Relaxed point defects in BaTi5O11 (P21/c)

Each is one defect in a periodic cell, named by the atoms that it adds and removes. Nearby atoms may have rearranged, and its site needn't be the most stable one. Unless it was free, the lattice is the bulk crystal's, which may come from another functional.

One interstitial Ag atom (AgBa8O88Ti40, atomic moments summing to 0.9 μB), loosely relaxed in r2SCAN:
137
Lattice="-6.4271 0 7.5809 -8.662 0 -7.5859 0 -14.092 0" pbc="T T T"
Ti -8.564 -6.868 -7.499
Ti -9.475 -2.268 -6.412
O -8.16 -0.971 -6.271
Ti -8.002 -9.585 -6.094
O -8.106 -5.989 -5.877
Ba -9.9 -12.919 -5.848
O -6.387 -3.523 -5.336
O -10.717 -1.43 -4.994
O -9.271 -10.374 -4.826
O -9.083 -3.41 -4.781
O -7.441 -12.964 -4.61
O -7.522 -8.508 -4.469
Ti -7.571 -4.59 -4.417
O -5.856 -1.065 -4.397
Ti -6.141 -11.796 -4.161
O -6.078 -5.841 -4.015
O -11.81 -3.555 -3.841
O -4.243 -3.44 -3.713
O -10.161 -8.246 -3.605
Ti -9.961 -2.229 -3.422
Ti -8.592 -9.444 -3.26
O -10.224 -12.861 -3.196
O -8.685 -5.655 -3.084
O -8.676 -1.025 -3.038
O -7.112 -10.678 -2.838
O -6.956 -3.698 -2.823
O -5.456 -12.615 -2.565
Ti -5.196 -4.689 -2.592
O -3.862 -5.995 -2.482
Ti -12.721 -4.717 -2.512
Ti -11.24 -11.595 -2.366
O -11.389 -6.007 -2.432
Ti -3.683 -11.62 -2.332
Ba -12.932 -8.291 -2.243
O -11.013 -1.181 -2.112
O -3.536 -1.231 -2.076
Ba -5.578 -8.183 -2.034
Ti -9.751 -6.86 -1.989
O -9.78 -10.432 -1.943
O -9.564 -3.344 -1.854
Ti -2.042 -13.965 -1.758
Ti -9.581 -13.933 -1.808
O -2.137 -3.41 -1.84
Ba -6.284 -1.14 -1.752
O -8.306 -8.305 -1.726
Ti -8.152 -4.551 -1.463
O -7.978 -13.052 -1.306
O -12.193 -3.35 -1.335
Ti -6.692 -11.767 -1.194
O -6.369 -5.56 -1.221
O -12.445 -10.696 -0.972
O -4.907 -10.686 -0.974
O -4.766 -3.592 -0.979
O -10.662 -8.121 -0.803
O -3.136 -8.112 -0.831
O -10.703 -12.693 -0.689
O -3.166 -12.664 -0.652
O -9.12 -5.853 -0.584
O -1.51 -5.941 -0.474
Ti -10.768 -2.372 -0.541
Ti -3.262 -2.368 -0.527
Ti -9.401 -9.308 -0.384
Ti -1.911 -9.339 -0.399
O -9.21 -1.179 -0.215
O -1.741 -1.153 -0.187
O -0.043 -10.561 -0.006
O -7.568 -10.516 -0.028
O -7.473 -3.528 0.047
O -13.334 -12.844 0.195
O -5.803 -12.827 0.211
Ag -12.846 -4.492 0.317
Ti -5.68 -4.708 0.379
Ti -11.776 -11.664 0.508
Ti -4.288 -11.638 0.535
O -13.597 -8.156 0.515
O -5.95 -8.195 0.612
O -11.877 -1.357 0.669
O -4.356 -1.339 0.662
O -4.405 -5.945 0.774
O -11.715 -6.257 0.941
O -10.301 -10.441 0.98
O -2.767 -10.39 0.965
O -10.129 -3.323 0.974
O -2.614 -3.331 0.965
O -1.082 -8.347 1.125
O -8.688 -8.493 1.243
Ti -8.345 -2.256 1.192
O -7.036 -0.973 1.308
Ti -6.913 -9.491 1.447
O -6.758 -5.752 1.7
Ba -8.753 -12.908 1.768
O -12.946 -10.648 1.824
Ti -12.995 -0.092 1.769
Ti -5.427 -0.116 1.786
O -5.438 -10.653 1.852
O -5.293 -3.611 1.943
Ti -5.3 -7.108 1.99
O -11.5 -12.784 2.064
O -3.972 -12.781 2.087
Ti -12.681 -7.123 2.055
Ba -9.441 -5.851 2.076
Ba -2.168 -5.708 2.309
Ti -3.79 -2.467 2.364
Ti -11.331 -2.402 2.367
O -3.682 -8.026 2.458
Ti -9.877 -9.352 2.608
Ti -2.36 -9.274 2.593
O -9.545 -1.413 2.586
O -11.217 -8.15 2.671
O -7.931 -3.376 2.845
O -8.084 -10.377 2.87
O -6.333 -12.997 3.006
O -6.372 -8.383 3.136
O -4.794 -1.156 3.182
Ti -6.44 -4.612 3.263
Ti -5.071 -11.788 3.412
O -4.914 -5.809 3.556
O -10.749 -10.637 3.748
O -3.231 -10.531 3.749
O -8.964 -8.213 4.051
Ti -8.874 -2.267 4.169
Ti -7.429 -9.409 4.343
O -9.121 -12.902 4.422
O -7.588 -5.654 4.455
O -7.585 -1.068 4.631
O -5.966 -10.639 4.769
O -5.785 -3.692 4.809
O -4.334 -12.596 5.002
Ti -8.714 -6.871 5.506
O -8.621 -10.409 5.625
Ba -5.136 -1.121 5.831
O -7.085 -8.234 5.988
Ti -7.059 -4.493 6.104
O -6.874 -13.053 6.28
O -5.427 -5.856 6.318
Ti -5.57 -11.772 6.404
O -6.473 -3.397 7.52

One interstitial Ag atom (AgBa8O88Ti40, charge +2, atomic moments summing to 0.9 μB), loosely relaxed in r2SCAN:
137
Lattice="-6.4271 0 7.5809 -8.662 0 -7.5859 0 -14.092 0" pbc="T T T"
O -8.589 -3.556 -7.522
Ti -9.473 -2.294 -6.38
O -8.171 -1.015 -6.279
Ti -8.074 -9.526 -6.163
Ba -9.906 -12.941 -5.842
O -6.603 -10.693 -5.754
O -7.868 -5.765 -5.85
Ti -6.445 -7.178 -5.59
O -10.703 -1.445 -5.003
O -9.289 -10.421 -4.787
O -9.062 -3.399 -4.733
O -7.48 -13.033 -4.591
O -7.54 -8.436 -4.485
O -5.929 -1.169 -4.4
Ti -7.573 -4.594 -4.326
Ti -6.208 -11.818 -4.193
O -6.018 -5.81 -3.989
O -11.819 -3.47 -3.733
O -4.275 -3.503 -3.738
O -10.161 -8.255 -3.605
Ti -10.005 -2.259 -3.41
Ti -8.59 -9.502 -3.278
O -10.286 -12.934 -3.183
O -8.66 -5.661 -3.111
O -8.731 -1.065 -2.983
O -7.128 -10.69 -2.85
O -6.936 -3.666 -2.787
O -5.492 -12.634 -2.589
Ti -5.161 -4.784 -2.583
Ti -12.714 -4.719 -2.592
O -11.389 -6.023 -2.513
O -3.828 -6.03 -2.5
Ti -11.3 -11.657 -2.37
Ti -3.739 -11.635 -2.377
Ba -5.44 -8.322 -2.196
Ti -9.847 -6.948 -2.138
O -11.091 -1.27 -2.067
O -3.537 -1.278 -2.062
O -9.807 -10.47 -1.988
O -2.27 -10.446 -1.964
Ba -13.133 -8.207 -2.039
Ti -9.63 -13.964 -1.769
Ti -2.078 -13.967 -1.786
O -8.315 -8.36 -1.767
O -9.634 -3.403 -1.837
Ba -6.288 -1.147 -1.741
Ti -8.178 -4.475 -1.479
O -8.034 -13.075 -1.305
Ti -6.713 -11.816 -1.196
O -13.915 -5.577 -1.214
O -6.361 -5.584 -1.188
O -12.5 -10.718 -0.998
O -4.938 -10.73 -0.985
O -12.274 -3.638 -0.96
O -10.668 -8.123 -0.854
O -4.726 -3.637 -0.941
O -3.135 -8.097 -0.795
O -10.764 -12.714 -0.687
O -3.203 -12.719 -0.681
O -9.15 -5.867 -0.618
O -1.582 -5.868 -0.602
Ti -10.818 -2.397 -0.504
Ti -3.213 -2.423 -0.511
Ti -9.49 -9.426 -0.428
Ti -1.891 -9.339 -0.386
O -9.254 -1.219 -0.196
O -1.691 -1.225 -0.196
O -0.074 -10.534 -0.063
O -7.61 -10.546 -0.048
Ag -7.545 -7.045 -0.002
O -7.479 -3.544 0.043
O -13.399 -12.865 0.192
O -5.836 -12.871 0.192
Ti -13.198 -4.751 0.381
Ti -5.599 -4.665 0.424
Ti -11.876 -11.667 0.507
Ti -4.272 -11.693 0.5
O -13.507 -8.222 0.598
O -5.939 -8.223 0.614
O -11.887 -1.372 0.677
O -4.326 -1.376 0.683
O -11.955 -5.993 0.79
O -10.363 -10.454 0.937
O -4.421 -5.968 0.851
O -2.815 -10.453 0.956
O -10.151 -3.36 0.981
O -2.59 -3.373 0.994
O -8.729 -8.507 1.184
O -1.174 -8.514 1.209
Ti -8.375 -2.275 1.191
O -7.056 -1.016 1.301
Ti -6.911 -9.616 1.474
Ba -8.801 -12.944 1.737
O -5.455 -10.687 1.833
O -6.774 -5.73 1.763
Ti -13.012 -0.122 1.782
Ti -5.459 -0.126 1.765
Ba -1.956 -5.884 2.034
O -12.82 -3.644 1.96
O -5.282 -3.621 1.984
O -11.552 -12.813 2.059
O -3.998 -12.821 2.063
Ti -5.242 -7.143 2.134
Ba -9.65 -5.768 2.193
Ti -11.35 -2.454 2.373
Ti -3.79 -2.433 2.366
O -11.261 -8.061 2.496
O -3.7 -8.068 2.509
Ti -2.375 -9.372 2.588
Ti -9.928 -9.306 2.58
O -9.598 -1.456 2.585
O -8.152 -10.425 2.782
O -7.962 -3.4 2.846
O -6.359 -13.026 2.979
O -6.429 -8.43 3.108
O -4.803 -1.157 3.179
Ti -6.501 -4.589 3.274
Ti -5.085 -11.832 3.405
O -4.929 -5.836 3.601
O -10.815 -10.587 3.735
O -3.271 -10.621 3.729
O -9.072 -8.28 3.985
Ti -8.881 -2.272 4.189
Ti -7.515 -9.496 4.321
O -9.161 -12.922 4.396
O -7.549 -5.655 4.481
O -7.61 -1.057 4.587
O -6.027 -10.691 4.729
O -5.801 -3.669 4.783
O -4.386 -12.646 4.999
Ti -8.645 -6.913 5.587
O -8.487 -3.397 5.75
O -7.221 -8.326 5.846
Ba -5.183 -1.149 5.838
Ti -7.015 -4.565 6.16
O -6.918 -13.075 6.275
Ti -5.616 -11.797 6.376

One interstitial Be atom (Ba8BeO88Ti40, charge +2), loosely relaxed in r2SCAN:
137
Lattice="-6.4271 0 7.5809 -8.662 0 -7.5859 0 -14.092 0" pbc="T T T"
Ti -9.474 -2.271 -6.4
O -8.148 -1.022 -6.282
Ti -8 -9.47 -6.206
Ba -9.892 -12.925 -5.838
O -6.594 -10.68 -5.754
O -7.877 -5.77 -5.813
Ti -6.589 -7.049 -5.246
O -10.681 -1.462 -5.003
O -9.247 -10.413 -4.809
O -9.051 -3.409 -4.73
O -7.467 -13.036 -4.594
O -7.54 -8.406 -4.454
O -5.915 -1.181 -4.407
Ti -7.558 -4.457 -4.333
Ti -6.226 -11.795 -4.196
O -6.017 -5.882 -3.945
O -4.417 -10.546 -3.847
O -11.795 -3.502 -3.734
O -10.17 -8.285 -3.586
Ti -9.992 -2.261 -3.374
O -10.282 -12.929 -3.175
Ti -8.686 -9.588 -3.235
O -8.652 -5.686 -3.093
O -8.721 -1.052 -2.981
O -7.142 -10.676 -2.843
O -6.896 -3.667 -2.802
O -5.494 -12.613 -2.586
Ti -12.67 -4.785 -2.603
O -11.372 -6.068 -2.475
O -3.823 -6.012 -2.48
Ti -5.092 -4.714 -2.522
Ti -11.319 -11.658 -2.372
Ti -3.761 -11.603 -2.373
Ba -13.144 -8.257 -2.21
Ti -9.73 -6.905 -2.079
O -11.078 -1.291 -2.061
O -3.524 -1.268 -2.06
O -9.808 -10.467 -1.954
O -2.268 -10.429 -1.956
Ba -5.572 -8.197 -1.96
Ti -9.621 -13.957 -1.763
Ti -2.09 -13.934 -1.795
O -9.585 -3.406 -1.834
O -8.373 -8.344 -1.722
Ba -6.286 -1.142 -1.744
Ti -8.131 -4.602 -1.418
O -8.033 -13.062 -1.295
Ti -6.7 -11.807 -1.186
O -13.911 -5.61 -1.207
O -6.355 -5.572 -1.201
O -12.486 -10.718 -0.996
O -4.944 -10.702 -0.98
O -12.243 -3.687 -0.928
O -4.711 -3.634 -0.942
O -3.118 -8.087 -0.787
O -10.766 -12.727 -0.684
O -3.216 -12.695 -0.691
O -10.745 -8.127 -0.687
O -9.137 -5.894 -0.614
O -1.578 -5.868 -0.609
Ti -10.755 -2.449 -0.51
Ti -3.218 -2.41 -0.506
Ti -9.352 -9.383 -0.355
Ti -1.861 -9.308 -0.382
O -9.23 -1.231 -0.191
O -1.671 -1.221 -0.195
O -7.611 -10.514 -0.061
O -14.985 -3.585 0.073
O -7.468 -3.57 0.068
O -13.392 -12.862 0.192
O -5.832 -12.856 0.192
Ti -13.181 -4.794 0.34
Ti -5.667 -4.751 0.418
Ti -11.832 -11.656 0.511
Ti -4.278 -11.646 0.516
Be -11.674 -7.731 0.503
O -13.271 -8.236 0.608
O -5.946 -8.206 0.622
O -11.965 -6.117 0.748
O -11.859 -1.395 0.683
O -4.306 -1.371 0.682
O -4.4 -5.983 0.805
O -10.334 -10.475 0.928
O -2.79 -10.433 0.941
O -10.114 -3.385 0.99
O -2.575 -3.37 0.985
O -8.686 -8.5 1.193
O -1.113 -8.48 1.206
Ti -8.339 -2.284 1.199
O -7.026 -1.018 1.292
Ti -6.927 -9.494 1.459
Ba -8.783 -12.941 1.736
O -6.744 -5.753 1.742
O -5.472 -10.682 1.832
Ti -12.983 -0.126 1.772
Ti -5.436 -0.126 1.775
Ti -5.296 -7.153 2.015
Ba -1.975 -5.864 2.039
O -12.785 -3.693 1.961
O -5.26 -3.636 1.97
O -11.546 -12.805 2.064
O -3.994 -12.801 2.065
O -11.237 -8.039 2.108
Ba -9.483 -5.826 2.105
Ti -3.777 -2.463 2.368
Ti -11.3 -2.44 2.361
O -3.697 -8.063 2.492
Ti -9.924 -9.308 2.596
Ti -2.368 -9.328 2.578
O -9.577 -1.456 2.584
O -8.191 -10.411 2.793
O -7.921 -3.394 2.856
O -6.353 -13.034 2.98
O -6.439 -8.427 3.107
O -4.78 -1.166 3.178
Ti -6.431 -4.579 3.287
Ti -5.105 -11.806 3.378
O -4.896 -5.827 3.602
O -3.257 -10.593 3.736
O -10.681 -3.488 3.848
O -9.129 -8.258 3.956
Ti -8.846 -2.271 4.197
Ti -7.54 -9.527 4.325
O -9.17 -12.889 4.395
O -7.531 -5.657 4.475
O -7.601 -1.033 4.589
O -6.037 -10.676 4.718
O -5.777 -3.673 4.799
O -4.389 -12.63 4.996
Ti -8.643 -6.903 5.571
O -7.221 -8.311 5.815
O -8.467 -3.39 5.753
Ba -5.171 -1.153 5.843
Ti -7.011 -4.565 6.157
O -6.927 -13.05 6.285
Ti -5.59 -11.806 6.391
O -6.449 -10.475 7.502

One interstitial Be atom (Ba8BeO88Ti40), loosely relaxed in r2SCAN:
137
Lattice="-6.4271 0 7.5809 -8.662 0 -7.5859 0 -14.092 0" pbc="T T T"
Ti -9.502 -2.297 -6.401
O -8.176 -1.023 -6.269
Ba -9.9 -12.914 -5.866
Ti -8.368 -9.207 -5.903
O -7.875 -5.816 -5.88
Ti -6.611 -0.143 -5.776
Ti -6.433 -7.2 -5.601
O -10.705 -1.464 -5.02
O -9.361 -10.433 -4.802
O -9.077 -3.427 -4.763
O -7.456 -12.976 -4.634
O -7.54 -8.371 -4.378
O -5.926 -1.185 -4.398
Ti -7.569 -4.629 -4.332
Ti -6.227 -11.692 -4.221
O -6.015 -5.805 -4.018
O -4.41 -10.608 -3.837
O -11.803 -3.479 -3.766
O -10.225 -8.273 -3.586
Ti -10.016 -2.333 -3.427
O -10.275 -12.919 -3.206
Ti -8.707 -9.509 -3.205
O -8.656 -5.679 -3.118
O -8.72 -1.092 -3.037
O -7.156 -10.688 -2.866
O -6.933 -3.667 -2.825
O -5.507 -12.615 -2.601
Ti -12.688 -4.728 -2.586
Ti -5.177 -4.744 -2.627
O -11.385 -6.001 -2.504
O -3.848 -6.015 -2.508
Ti -11.274 -11.682 -2.367
Ti -3.775 -11.65 -2.361
Ba -13.15 -8.119 -2.18
Ba -5.629 -8.192 -2.095
O -11.075 -1.288 -2.091
O -3.54 -1.268 -2.065
Ti -9.784 -6.929 -2.003
O -9.85 -10.481 -1.926
O -2.274 -10.449 -1.932
O -9.617 -3.414 -1.856
Ti -9.566 -14.029 -1.827
Ti -2.11 -13.969 -1.752
Ba -6.275 -1.181 -1.752
O -8.361 -8.307 -1.702
Ti -8.15 -4.592 -1.461
O -8.01 -13.1 -1.342
Ti -6.702 -11.822 -1.209
O -13.932 -5.589 -1.239
O -6.381 -5.588 -1.23
O -4.955 -10.709 -0.981
O -12.287 -3.622 -0.964
O -4.746 -3.623 -0.957
O -12.463 -10.681 -0.88
O -10.736 -8.129 -0.816
O -3.2 -8.1 -0.833
O -10.713 -12.78 -0.717
O -3.237 -12.723 -0.676
O -9.152 -5.861 -0.609
O -1.614 -5.869 -0.628
Ti -3.225 -2.483 -0.566
Ti -10.79 -2.433 -0.531
Ti -9.465 -9.335 -0.393
Ti -1.961 -9.292 -0.445
O -9.225 -1.228 -0.237
O -1.698 -1.229 -0.202
O -7.601 -10.552 -0.059
O -14.883 -10.448 0.025
O -15.033 -3.561 0.043
O -7.476 -3.558 0.03
O -13.316 -12.929 0.196
O -5.844 -12.865 0.2
Be -13.154 -9.933 0.298
Ti -13.196 -4.772 0.386
Ti -5.684 -4.755 0.367
Ti -4.3 -11.625 0.535
Ti -11.715 -11.897 0.557
O -13.362 -8.413 0.557
O -5.977 -8.223 0.6
O -11.865 -1.38 0.674
O -4.32 -1.366 0.68
O -11.941 -5.987 0.765
O -4.422 -5.984 0.787
O -2.796 -10.45 0.945
O -10.324 -10.507 0.955
O -10.125 -3.369 0.97
O -2.599 -3.383 0.968
O -8.72 -8.514 1.214
O -1.278 -8.372 1.22
Ti -8.353 -2.292 1.177
O -7.033 -1.018 1.289
Ti -6.981 -9.519 1.411
O -12.932 -10.659 1.74
O -6.774 -5.753 1.711
Ti -5.42 -0.129 1.746
Ba -8.706 -12.941 1.764
O -5.479 -10.688 1.846
O -12.805 -3.653 1.945
O -5.28 -3.64 1.945
Ti -5.341 -7.158 1.988
Ba -9.54 -5.886 2.037
O -11.481 -12.857 2.111
O -3.994 -12.798 2.075
Ba -2.018 -5.851 2.077
Ti -11.347 -2.463 2.336
Ti -3.813 -2.447 2.329
O -11.25 -8.09 2.5
O -3.768 -8.067 2.509
Ti -9.949 -9.35 2.56
Ti -2.475 -9.354 2.648
O -9.574 -1.446 2.561
O -8.154 -10.439 2.811
O -7.94 -3.392 2.831
O -6.343 -13.045 3.008
O -6.443 -8.422 3.118
O -4.797 -1.165 3.174
Ti -6.438 -4.588 3.259
Ti -5.115 -11.807 3.403
O -4.921 -5.808 3.583
O -3.327 -10.592 3.792
O -10.685 -3.476 3.83
O -9.054 -8.273 3.986
Ti -8.862 -2.267 4.155
Ti -7.538 -9.473 4.297
O -9.152 -12.912 4.417
O -7.55 -5.671 4.46
O -7.613 -1.04 4.6
O -6.038 -10.7 4.766
O -5.819 -3.652 4.768
O -4.38 -12.615 5.048
Ti -8.682 -6.886 5.519
O -8.496 -3.397 5.734
Ba -5.18 -1.147 5.842
O -7.24 -8.322 5.873
Ti -7 -4.597 6.152
O -6.944 -13.038 6.356
Ti -5.63 -11.786 6.384

One interstitial Be atom (Ba8BeO88Ti40, charge +1, atomic moments summing to 0.9 μB), loosely relaxed in r2SCAN:
137
Lattice="-6.4271 0 7.5809 -8.662 0 -7.5859 0 -14.092 0" pbc="T T T"
O -8.611 -3.561 -7.533
Ti -9.479 -2.295 -6.367
O -8.169 -1.019 -6.279
Ti -8.075 -9.518 -6.163
Ba -9.909 -12.943 -5.843
O -6.586 -10.679 -5.762
O -7.879 -5.766 -5.842
Ti -6.461 -7.167 -5.591
O -10.709 -1.482 -4.987
O -9.273 -10.428 -4.794
O -9.058 -3.422 -4.733
O -7.48 -13.023 -4.611
O -7.545 -8.427 -4.487
O -5.925 -1.147 -4.411
Ti -7.541 -4.584 -4.314
Ti -6.221 -11.808 -4.202
O -6.008 -5.802 -3.995
O -11.828 -3.513 -3.755
O -4.274 -3.476 -3.739
O -10.158 -8.232 -3.586
Ti -9.995 -2.319 -3.388
Ti -8.618 -9.499 -3.274
O -10.282 -12.939 -3.177
O -8.647 -5.672 -3.076
O -8.734 -1.098 -2.975
O -7.143 -10.688 -2.856
O -6.916 -3.684 -2.757
O -5.493 -12.616 -2.598
Ti -12.695 -4.774 -2.578
Ti -5.16 -4.757 -2.564
O -3.829 -6.026 -2.498
Ti -11.284 -11.645 -2.365
Ti -3.744 -11.609 -2.379
O -11.357 -6.004 -2.424
Ba -13.094 -8.205 -2.052
Ba -5.542 -8.232 -2.104
Ti -9.75 -6.975 -2.07
O -11.085 -1.302 -2.071
O -3.534 -1.268 -2.065
O -9.812 -10.447 -1.97
Ti -9.63 -13.983 -1.771
Ti -2.087 -13.956 -1.808
O -9.634 -3.471 -1.801
O -8.284 -8.376 -1.735
Ba -6.292 -1.164 -1.743
Ti -8.136 -4.623 -1.44
O -8.031 -13.081 -1.316
Ti -6.723 -11.801 -1.206
O -13.944 -5.585 -1.225
O -6.309 -5.609 -1.207
O -12.491 -10.717 -0.999
O -4.946 -10.702 -0.994
O -12.311 -3.62 -0.969
O -4.724 -3.63 -0.936
O -10.662 -8.108 -0.821
O -3.144 -8.121 -0.803
O -10.747 -12.704 -0.678
O -3.21 -12.707 -0.703
O -1.603 -5.869 -0.609
O -8.719 -6.133 -0.454
Ti -10.789 -2.454 -0.52
Ti -3.207 -2.414 -0.514
Ti -9.434 -9.361 -0.414
Ti -1.884 -9.352 -0.395
O -9.251 -1.231 -0.203
O -1.695 -1.223 -0.186
O -7.612 -10.54 -0.042
O -7.458 -3.547 0.036
O -13.376 -12.86 0.182
O -5.835 -12.862 0.181
Ti -13.222 -4.742 0.378
Ti -5.644 -4.701 0.364
Ti -4.284 -11.67 0.489
Ti -11.846 -11.637 0.516
O -6.275 -8.011 0.535
O -13.501 -8.221 0.592
Be -7.657 -7.038 0.55
O -11.877 -1.373 0.677
O -4.332 -1.386 0.681
O -11.969 -5.976 0.776
O -4.435 -5.969 0.832
O -2.787 -10.477 0.942
O -10.331 -10.403 0.944
O -10.141 -3.379 0.985
O -2.596 -3.381 0.991
O -8.662 -8.31 1.139
O -1.159 -8.512 1.2
Ti -8.353 -2.295 1.177
O -7.05 -1.01 1.296
Ti -6.915 -9.551 1.455
O -6.938 -5.857 1.624
Ba -8.785 -12.926 1.723
Ti -13.002 -0.115 1.747
O -5.437 -10.645 1.804
Ti -5.449 -0.127 1.768
O -5.315 -3.678 1.97
O -12.818 -3.636 1.964
O -11.541 -12.797 2.058
O -3.998 -12.811 2.051
Ti -5.263 -7.146 2.072
Ba -1.958 -5.896 2.057
Ba -9.719 -5.731 2.231
O -3.716 -8.098 2.411
Ti -3.809 -2.482 2.359
Ti -11.342 -2.427 2.358
O -11.264 -8.034 2.486
Ti -2.371 -9.36 2.576
Ti -9.942 -9.276 2.596
O -9.587 -1.452 2.572
O -8.171 -10.359 2.726
O -7.967 -3.416 2.836
O -6.348 -13.004 2.964
O -6.398 -8.447 3.099
O -4.808 -1.179 3.169
Ti -6.5 -4.637 3.253
Ti -5.077 -11.8 3.393
O -4.966 -5.888 3.557
O -3.266 -10.611 3.737
O -10.81 -10.546 3.732
O -9.056 -8.256 3.974
Ti -8.88 -2.281 4.173
Ti -7.506 -9.475 4.312
O -9.163 -12.901 4.382
O -7.571 -5.681 4.458
O -7.613 -1.054 4.578
O -6.029 -10.688 4.719
O -5.855 -3.698 4.738
O -4.381 -12.637 4.986
O -8.687 -10.446 5.596
Ti -8.663 -6.922 5.582
O -8.499 -3.396 5.741
O -7.211 -8.324 5.838
Ba -5.188 -1.176 5.825
Ti -7.028 -4.577 6.139
O -6.914 -13.081 6.272
Ti -5.606 -11.809 6.371
O -6.487 -10.535 7.509

One interstitial Na atom (Ba8NaO88Ti40, charge +1), loosely relaxed in r2SCAN:
137
Lattice="-6.4271 0 7.5809 -8.662 0 -7.5859 0 -14.092 0" pbc="T T T"
Ti -9.475 -2.281 -6.403
O -8.162 -1.011 -6.284
Ti -8.012 -9.577 -6.111
O -7.892 -5.776 -5.88
Ba -9.904 -12.932 -5.833
O -6.565 -10.707 -5.73
Ti -6.357 -7.175 -5.535
O -10.7 -1.454 -5.005
O -9.264 -10.42 -4.774
O -9.066 -3.408 -4.751
O -7.459 -13.038 -4.588
O -7.528 -8.439 -4.455
O -5.908 -1.17 -4.412
Ti -7.589 -4.627 -4.342
Ti -6.192 -11.835 -4.167
O -6.04 -5.828 -4.002
O -11.807 -3.503 -3.752
O -10.172 -8.274 -3.584
Ti -9.978 -2.278 -3.41
Ti -8.614 -9.486 -3.255
O -10.269 -12.915 -3.176
O -8.66 -5.668 -3.119
O -8.719 -1.056 -2.998
O -7.134 -10.697 -2.835
O -6.923 -3.676 -2.827
O -5.482 -12.637 -2.564
Ti -12.709 -4.783 -2.589
Ti -5.167 -4.732 -2.61
O -11.366 -6.03 -2.498
O -3.845 -6.025 -2.517
Ti -11.271 -11.626 -2.362
Ti -3.73 -11.627 -2.346
Ba -12.991 -8.298 -2.165
O -11.073 -1.276 -2.074
O -3.54 -1.26 -2.068
O -2.242 -10.442 -1.954
Ba -5.578 -8.202 -2.038
Ti -9.753 -6.91 -2
O -9.805 -10.442 -1.942
Ti -9.617 -13.966 -1.779
Ti -2.078 -13.954 -1.758
O -9.596 -3.399 -1.843
Ba -6.293 -1.155 -1.756
O -8.321 -8.322 -1.719
Ti -8.117 -4.562 -1.444
O -8.022 -13.076 -1.299
Ti -6.718 -11.799 -1.192
O -13.911 -5.589 -1.203
O -6.363 -5.579 -1.22
O -12.473 -10.723 -0.973
O -4.941 -10.71 -0.974
O -12.262 -3.639 -0.954
O -4.725 -3.633 -0.965
O -10.667 -8.092 -0.787
O -3.128 -8.105 -0.821
O -10.736 -12.718 -0.673
O -3.2 -12.702 -0.667
O -9.111 -5.862 -0.614
O -1.629 -5.822 -0.635
Ti -10.756 -2.428 -0.533
Ti -3.26 -2.41 -0.516
Ti -1.913 -9.37 -0.386
Ti -9.42 -9.331 -0.38
O -9.232 -1.222 -0.205
O -1.698 -1.214 -0.198
O -0.053 -10.554 -0.024
O -7.6 -10.534 -0.039
Na -15.073 -7.046 -0.005
O -15.007 -3.535 0.03
O -7.465 -3.547 0.043
O -13.366 -12.873 0.202
O -5.834 -12.861 0.209
Ti -5.645 -4.756 0.38
Ti -13.158 -4.701 0.384
Ti -11.806 -11.673 0.519
Ti -4.308 -11.653 0.535
O -13.431 -8.266 0.637
O -5.953 -8.219 0.618
O -11.865 -1.38 0.67
O -4.328 -1.364 0.675
O -11.94 -5.975 0.822
O -4.397 -5.99 0.791
O -10.341 -10.449 0.967
O -2.806 -10.442 0.958
O -10.124 -3.371 0.978
O -2.592 -3.36 0.976
O -8.702 -8.504 1.224
O -1.152 -8.494 1.205
Ti -8.349 -2.284 1.194
O -7.043 -1.007 1.302
Ti -6.948 -9.519 1.448
O -6.745 -5.759 1.723
Ba -8.774 -12.927 1.759
O -5.469 -10.684 1.847
Ti -12.989 -0.127 1.761
Ti -5.45 -0.116 1.779
O -5.263 -3.639 1.947
Ti -5.312 -7.171 2.007
Ba -9.488 -5.874 2.035
O -12.825 -3.638 1.957
O -11.526 -12.821 2.071
O -3.991 -12.806 2.078
Ba -2.069 -5.785 2.163
Ti -11.338 -2.454 2.345
Ti -3.791 -2.453 2.368
O -11.217 -8.054 2.518
O -3.697 -8.052 2.501
Ti -9.899 -9.346 2.611
Ti -2.357 -9.303 2.589
O -9.584 -1.444 2.568
O -8.142 -10.406 2.83
O -7.933 -3.388 2.839
O -6.346 -13.028 3
O -6.403 -8.413 3.126
O -4.796 -1.166 3.178
Ti -6.445 -4.582 3.251
Ti -5.082 -11.808 3.412
O -4.893 -5.809 3.588
O -10.8 -10.602 3.748
O -3.26 -10.577 3.756
O -10.693 -3.477 3.836
O -9.023 -8.25 4.003
Ti -8.877 -2.246 4.17
Ti -7.472 -9.46 4.344
O -9.156 -12.911 4.416
O -7.538 -5.645 4.459
O -7.608 -1.043 4.59
O -6 -10.675 4.756
O -5.801 -3.663 4.775
O -4.365 -12.63 5.009
Ti -8.704 -6.905 5.523
O -8.5 -3.376 5.733
Ba -5.161 -1.153 5.834
O -7.172 -8.313 5.886
Ti -7.059 -4.509 6.11
O -6.903 -13.074 6.289
Ti -5.589 -11.805 6.405
